Relaxed surfaces of NbO2 (P42/mnm)

Miller indices refer to the conventional cell with roughly a = 5.0 Å, c = 2.9 Å. A slab's termination, or an adsorbate's site, needn't be the most stable one. Unless it was free, the lattice is the bulk crystal's, which may come from another functional.

A (100) slab (5 Nb and 10 O atoms, net moment 1.7 μB), relaxed in r2SCAN:
15
Lattice="2.8947 0 0 0 4.9402 0 0 0 26.7621" pbc="T T F"
O 1.447 4.521 7.322
Nb 0 0.019 8.519
O 1.447 1.271 9.244
O 0 3.616 9.833
Nb 1.447 2.481 10.936
O 0 1.325 11.862
O 1.447 3.824 12.35
Nb 0 0 13.381
O 1.447 1.116 14.412
O 0 3.616 14.9
Nb 1.447 2.459 15.826
O 0 1.324 16.929
O 1.447 3.669 17.518
Nb 0 4.922 18.243
O 1.447 0.419 19.441

A (100) slab with O2 beyond the crystal's formula (8 Nb and 18 O atoms, net moment 0.4 μB), relaxed in r2SCAN:
26
Lattice="2.8947 0 0 0 9.8804 0 0 0 26.7621" pbc="T T F"
O 0 7.671 7.395
Nb 1.447 7.417 8.622
O 0 1.526 9.53
O 0 6.292 9.487
O 1.447 8.912 9.72
O 1.447 4.02 10.102
Nb 0 0.307 10.705
Nb 0 4.791 11.019
O 1.447 5.921 11.911
O 1.447 1.094 12.032
O 0 8.406 12.194
O 0 3.5 12.485
Nb 1.447 7.522 13.273
Nb 1.447 2.358 13.489
O 0 6.38 14.277
O 0 1.475 14.568
O 1.447 8.786 14.73
O 1.447 3.959 14.851
Nb 0 5.089 15.743
Nb 0 9.573 16.057
O 1.447 5.861 16.66
O 1.447 0.969 17.042
O 0 8.354 17.232
O 0 3.588 17.275
Nb 1.447 2.464 18.14
O 0 2.21 19.367
